Relaxed structures: Fm-3m Ag(100) on I-42d CuInTe2(001)

9 cells of Ag(100) on 2 of CuInTe2(001), with [01-1] along [110]; the film is strained by +1.4% and +1.4% in the plane and −2.0% along its normal. The learned potential PET-MAD placed the film on the substrate, for up to three pairs of terminations. DFT then relaxed up to 6 Å on each side of the interface, with the rest of the substrate held and the rest of the film rigid, and the same atoms of each slab alone.

The interface (Ag54Cu16In16Te32), relaxed in r2SCAN+rVV10:
118
Lattice="6.2088 6.2088 0 -6.2088 6.2088 0 0 0 50.4" pbc="T T F"
Te 1.667 4.446 7.072
Te 1.667 10.655 7.072
Cu 0.487 3.672 9.102
Cu 0.487 9.881 9.102
In -3.581 5.711 9.192
In 2.628 5.711 9.192
Te 1.563 1.746 10.508
Te 1.563 7.954 10.508
Te -1.471 4.439 10.56
Te -1.471 10.648 10.56
In 0.004 0.044 12.129
Cu -3.09 3.091 12.08
In 0.004 6.253 12.129
Cu -3.09 9.3 12.08
Te -4.444 4.657 13.655
Te 1.765 4.657 13.655
Te -1.765 7.761 13.655
Te 4.444 7.761 13.655
In 0 3.104 15.206
Cu -3.104 6.209 15.206
Cu 3.104 6.209 15.206
In 0 9.313 15.206
Te -1.552 4.869 16.757
Te 4.657 4.869 16.757
Te -4.657 7.548 16.757
Te 1.552 7.548 16.757
Cu 0 0 18.308
In -3.104 3.104 18.308
In 3.104 3.104 18.308
Cu 0 6.209 18.308
Te -1.34 1.552 19.859
Te 1.34 4.657 19.859
Te -1.34 7.761 19.859
Te 1.34 10.865 19.859
Cu 0 3.104 21.41
In -3.104 6.209 21.41
In 3.104 6.209 21.41
Cu 0 9.313 21.41
Te 1.552 1.765 22.96
Te -1.552 4.444 22.96
Te 1.552 7.973 22.96
Te -1.552 10.653 22.96
In 0 0 24.511
Cu -3.104 3.104 24.511
Cu 3.104 3.104 24.511
In 0 6.209 24.511
Te -4.444 4.657 26.062
Te 1.765 4.657 26.062
Te -1.765 7.761 26.062
Te 4.444 7.761 26.062
In -0.055 3.135 27.553
Cu -2.96 6.107 27.586
Cu 3.133 6.193 27.646
In 0.045 9.22 27.669
Te -4.337 7.898 28.926
Te 4.574 4.688 29.159
Te -1.506 4.819 29.268
Te 1.643 7.528 29.302
Cu 0.037 0.203 29.608
In 2.09 4.067 30.872
Cu 0.156 6.053 30.917
In -3.317 3.341 31.037
Te -2.128 7.616 31.548
Te -0.664 1.543 31.631
Ag 1.738 5.572 33.279
Ag -4.488 7.664 33.349
Ag -0.31 3.67 33.382
Ag -2.46 5.54 33.366
Ag -0.128 7.657 33.374
Ag -2.397 9.764 33.375
Ag -0.409 11.814 33.422
Ag 3.556 7.714 33.485
Ag 1.658 9.848 33.456
Ag -0.373 1.52 35.378
Ag 1.728 3.541 35.38
Ag -2.422 3.589 35.408
Ag -0.348 5.624 35.374
Ag 3.745 5.604 35.38
Ag -4.521 5.659 35.411
Ag -2.417 7.674 35.364
Ag -0.375 9.767 35.383
Ag 1.68 7.684 35.454
Ag -0.356 3.564 37.394
Ag -2.433 5.636 37.392
Ag 1.703 5.617 37.419
Ag -4.506 7.705 37.377
Ag -0.385 7.695 37.385
Ag 3.781 7.7 37.371
Ag -2.43 9.76 37.391
Ag 1.701 9.778 37.403
Ag -0.381 11.851 37.388
Ag -0.367 1.492 39.404
Ag -2.437 3.561 39.404
Ag 1.702 3.561 39.404
Ag -4.507 5.631 39.404
Ag -0.368 5.631 39.404
Ag 3.772 5.631 39.404
Ag -2.437 7.701 39.404
Ag 1.702 7.701 39.404
Ag -0.368 9.77 39.404
Ag -0.371 3.56 41.417
Ag -2.441 5.629 41.417
Ag 1.698 5.629 41.417
Ag -4.511 7.699 41.417
Ag -0.371 7.699 41.417
Ag 3.768 7.699 41.417
Ag -2.441 9.768 41.417
Ag 1.698 9.768 41.417
Ag -0.371 11.838 41.417
Ag -0.372 1.492 43.381
Ag -2.442 3.561 43.381
Ag 1.698 3.561 43.381
Ag -4.511 5.631 43.381
Ag -0.372 5.631 43.381
Ag 3.767 5.631 43.381
Ag -2.442 7.701 43.381
Ag 1.698 7.701 43.381
Ag -0.372 9.77 43.381

The strained slab of Fm-3m Ag(100) alone (Ag54), relaxed in r2SCAN+rVV10:
54
Lattice="6.2088 6.2088 0 -6.2088 6.2088 0 0 0 23.04" pbc="T T F"
Ag -0.364 3.566 6.534
Ag -2.433 5.636 6.534
Ag 1.706 5.636 6.534
Ag -4.503 7.705 6.534
Ag -0.363 7.706 6.534
Ag 3.776 7.705 6.534
Ag -2.433 9.775 6.534
Ag 1.706 9.775 6.534
Ag -0.364 11.845 6.534
Ag -0.363 1.496 8.487
Ag -2.433 3.566 8.487
Ag 1.706 3.566 8.487
Ag -4.502 5.636 8.487
Ag -0.363 5.636 8.487
Ag 3.776 5.636 8.487
Ag -2.433 7.705 8.487
Ag 1.706 7.705 8.487
Ag -0.363 9.775 8.487
Ag -0.363 3.566 10.492
Ag -2.432 5.635 10.492
Ag 1.707 5.635 10.492
Ag -4.502 7.705 10.492
Ag -0.363 7.705 10.492
Ag 3.777 7.705 10.492
Ag -2.432 9.774 10.492
Ag 1.707 9.774 10.492
Ag -0.362 11.844 10.492
Ag -0.361 1.496 12.521
Ag -2.431 3.565 12.521
Ag 1.708 3.565 12.521
Ag -4.501 5.635 12.521
Ag -0.362 5.635 12.521
Ag 3.778 5.635 12.521
Ag -2.431 7.705 12.521
Ag 1.708 7.705 12.521
Ag -0.361 9.774 12.521
Ag -0.365 3.564 14.534
Ag -2.435 5.633 14.534
Ag 1.704 5.633 14.534
Ag -4.505 7.703 14.534
Ag -0.365 7.703 14.534
Ag 3.774 7.703 14.534
Ag -2.435 9.773 14.534
Ag 1.704 9.773 14.534
Ag -0.365 11.842 14.534
Ag -0.366 1.496 16.498
Ag -2.436 3.565 16.498
Ag 1.704 3.565 16.498
Ag -4.505 5.635 16.498
Ag -0.366 5.635 16.498
Ag 3.773 5.635 16.498
Ag -2.436 7.705 16.498
Ag 1.704 7.705 16.498
Ag -0.366 9.774 16.498
